Relaxed structures: Fm-3m Al(111) on Pm-3m ScPt3(111)

4 cells of Al(111) on 1 of ScPt3(111), with [1-10] along [10-1]; the film is strained by −0.1% and −0.1% in the plane and +0.2% along its normal. The learned potential PET-MAD placed the film on the substrate, for up to three pairs of terminations. DFT then relaxed up to 6 Å on each side of the interface, with the rest of the substrate held and the rest of the film rigid, and the same atoms of each slab alone.

The interface (Al24Pt18Sc6), relaxed in r2SCAN+rVV10:
48
Lattice="5.6193 0 0 -2.8096 4.8664 0 0 0 38.4" pbc="T T F"
Sc 2.806 1.625 6.658
Pt -0.002 1.657 6.688
Pt -1.38 4.043 6.687
Pt 1.377 4.044 6.687
Sc -0.001 3.246 8.929
Pt 1.407 0.816 8.968
Pt 4.212 0.815 8.967
Pt 2.809 3.245 8.967
Sc 0 0 11.239
Pt 2.81 0 11.239
Pt -1.405 2.433 11.239
Pt 1.405 2.433 11.239
Pt 0 1.622 13.533
Sc 2.81 1.622 13.533
Pt -1.405 4.055 13.533
Pt 1.405 4.055 13.533
Pt 1.425 0.821 15.825
Pt 4.194 0.823 15.825
Sc 0.002 3.243 15.836
Pt 2.811 3.222 15.825
Sc 5.615 0.002 17.878
Pt 2.806 0.022 18.265
Pt 1.423 2.423 18.268
Pt 4.194 2.426 18.265
Al -0.002 1.617 20.277
Al 2.809 1.623 20.268
Al -1.408 4.057 20.276
Al 1.409 4.061 20.277
Al 0.007 3.242 22.546
Al 1.414 0.816 22.569
Al 4.207 0.817 22.571
Al 2.811 3.236 22.569
Al -1.377 2.418 24.87
Al 1.433 2.418 24.87
Al -2.781 4.851 24.87
Al 0.028 4.851 24.87
Al 0.028 1.607 27.172
Al 2.838 1.607 27.172
Al -1.377 4.04 27.172
Al 1.433 4.04 27.172
Al 1.435 0.792 29.47
Al 4.244 0.792 29.47
Al 0.03 3.225 29.47
Al 2.84 3.225 29.47
Al -1.378 2.409 31.79
Al 1.431 2.409 31.79
Al -2.783 4.842 31.79
Al 0.027 4.842 31.79

The strained slab of Fm-3m Al(111) alone (Al24), relaxed in r2SCAN+rVV10:
24
Lattice="5.6193 0 0 -2.8096 4.8664 0 0 0 25.6" pbc="T T F"
Al 0.002 1.631 7.031
Al 2.811 1.631 7.031
Al -1.403 4.064 7.031
Al 1.406 4.064 7.031
Al 1.408 0.817 9.351
Al 4.217 0.817 9.351
Al 0.003 3.251 9.351
Al 2.813 3.251 9.351
Al 0 0.007 11.65
Al 2.81 0.007 11.65
Al -1.405 2.44 11.65
Al 1.405 2.44 11.65
Al 0 1.629 13.951
Al 2.81 1.629 13.951
Al -1.405 4.062 13.951
Al 1.405 4.062 13.951
Al 1.406 0.814 16.249
Al 4.216 0.814 16.249
Al 0.002 3.247 16.249
Al 2.811 3.247 16.249
Al 1.403 2.431 18.569
Al 4.213 2.431 18.569
Al -0.002 4.864 18.569
Al 2.808 4.864 18.569
